Relaxed surfaces of Bi26Mg32In (P-31m)

Miller indices refer to the conventional cell with roughly a = 8.1 Å, c = 29.9 Å. A slab's termination, or an adsorbate's site, needn't be the most stable one. Unless it was free, the lattice is the bulk crystal's, which may come from another functional.

A (0001) slab with NH3 added as an adsorbate (Bi26H3InMg32N), relaxed in r2SCAN with the first 31 atoms held:
63
Lattice="8.1415 0 0 -4.0707 7.0507 0 0 0 44.305" pbc="T T F"
Bi 4.071 2.35 6.633
Bi 2.344 0.063 7.718
Bi 6.915 1.998 7.718
Bi 2.953 4.989 7.718
Mg 1.481 2.621 8.865
Mg -2.541 4.458 8.865
Mg 1.06 7.022 8.865
Mg 2.551 0.055 10.729
Mg 6.819 2.182 10.729
Mg 2.843 4.814 10.729
Bi 1.368 2.462 11.836
Bi -2.622 4.634 11.836
Bi 1.254 7.005 11.836
Mg 0 0 13.501
Mg 4.071 2.35 13.472
Mg 0 4.7 13.49
Bi 2.669 0.011 15.132
Bi 6.798 2.306 15.132
Bi 2.745 4.734 15.132
Mg 1.376 2.398 16.21
Mg -2.682 4.66 16.21
Mg 1.306 7.043 16.21
Mg 2.627 0.008 18.138
Mg 6.821 2.271 18.138
Mg 2.764 4.771 18.138
Bi 1.397 2.431 19.208
Bi -2.664 4.626 19.208
Bi 1.267 7.045 19.208
In 0 0 20.902
Mg 4.071 2.35 20.905
Mg 0 4.7 20.9
Bi 2.797 0.033 22.59
Bi -1.388 2.422 22.59
Bi 2.675 4.622 22.6
Mg -2.734 4.783 23.638
Mg 1.312 2.297 23.686
Mg 1.434 7.047 23.65
Mg 2.759 0.032 25.59
Mg -1.374 2.397 25.585
Mg 2.695 4.659 25.593
Bi 5.479 0.005 26.65
Bi -2.722 4.742 26.625
Bi 1.32 2.35 26.742
Mg 4.102 2.29 28.333
Mg -0.117 4.881 28.28
Mg -4.026 7.002 28.33
Bi 2.913 4.729 29.924
Bi 6.573 2.287 30.019
Bi -1.261 7.011 30.081
Mg 1.282 2.394 30.376
Mg -2.533 4.794 31.319
Mg 1.367 6.831 31.274
Mg 2.854 4.263 32.783
Mg 6.658 2.189 32.948
Bi 1.386 1.809 33.242
Bi 1.977 6.574 34.296
Bi 5.474 4.476 34.4
Mg -0.963 6.883 34.39
Bi 0.327 4.004 35.126
N 3.058 0.635 36.402
H 3.545 1.528 36.378
H 2.112 0.821 36.719
H 3.519 0.064 37.102

A (0001) slab with NH3 added as an adsorbate (Bi26H3InMg32N), relaxed in r2SCAN with the first 31 atoms held:
63
Lattice="8.1415 0 0 -4.0707 7.0507 0 0 0 44.305" pbc="T T F"
Bi 4.071 2.35 6.633
Bi 2.344 0.063 7.718
Bi 6.915 1.998 7.718
Bi 2.953 4.989 7.718
Mg 1.481 2.621 8.865
Mg -2.541 4.458 8.865
Mg 1.06 7.022 8.865
Mg 2.551 0.055 10.729
Mg 6.819 2.182 10.729
Mg 2.843 4.814 10.729
Bi 1.368 2.462 11.836
Bi -2.622 4.634 11.836
Bi 1.254 7.005 11.836
Mg 0 0 13.501
Mg 4.071 2.35 13.472
Mg 0 4.7 13.49
Bi 2.669 0.011 15.132
Bi 6.798 2.306 15.132
Bi 2.745 4.734 15.132
Mg 1.376 2.398 16.21
Mg -2.682 4.66 16.21
Mg 1.306 7.043 16.21
Mg 2.627 0.008 18.138
Mg 6.821 2.271 18.138
Mg 2.764 4.771 18.138
Bi 1.397 2.431 19.208
Bi -2.664 4.626 19.208
Bi 1.267 7.045 19.208
In 0 0 20.902
Mg 4.071 2.35 20.905
Mg 0 4.7 20.9
Bi -1.388 2.411 22.594
Bi 2.677 4.641 22.593
Bi -1.287 7.049 22.592
Mg 5.488 0.003 23.662
Mg 1.331 2.297 23.666
Mg 5.396 4.75 23.662
Mg 2.746 0 25.589
Mg -1.37 2.378 25.591
Mg 2.697 4.673 25.59
Bi 5.444 0.003 26.671
Bi 1.353 2.334 26.678
Bi -2.723 4.715 26.67
Mg 4.078 2.356 28.319
Mg 0 4.706 28.324
Mg 4.068 7.048 28.321
Bi -1.305 2.308 29.968
Bi 2.722 4.772 29.972
Bi -1.419 7.011 29.972
Mg 5.332 0.061 31.073
Mg 1.461 2.396 31.061
Mg 5.42 4.593 31.074
Mg -1.132 2.368 32.937
Mg 2.593 4.903 32.951
Mg -1.481 6.902 32.96
Bi 5.284 0.219 34.083
Bi 1.581 2.408 34.056
Bi 5.308 4.436 34.084
Bi -0.058 4.783 35.256
H 2.464 0.512 36.361
N -1.447 6.754 36.956
H -2.358 6.398 37.218
H 3.087 0.033 37.795
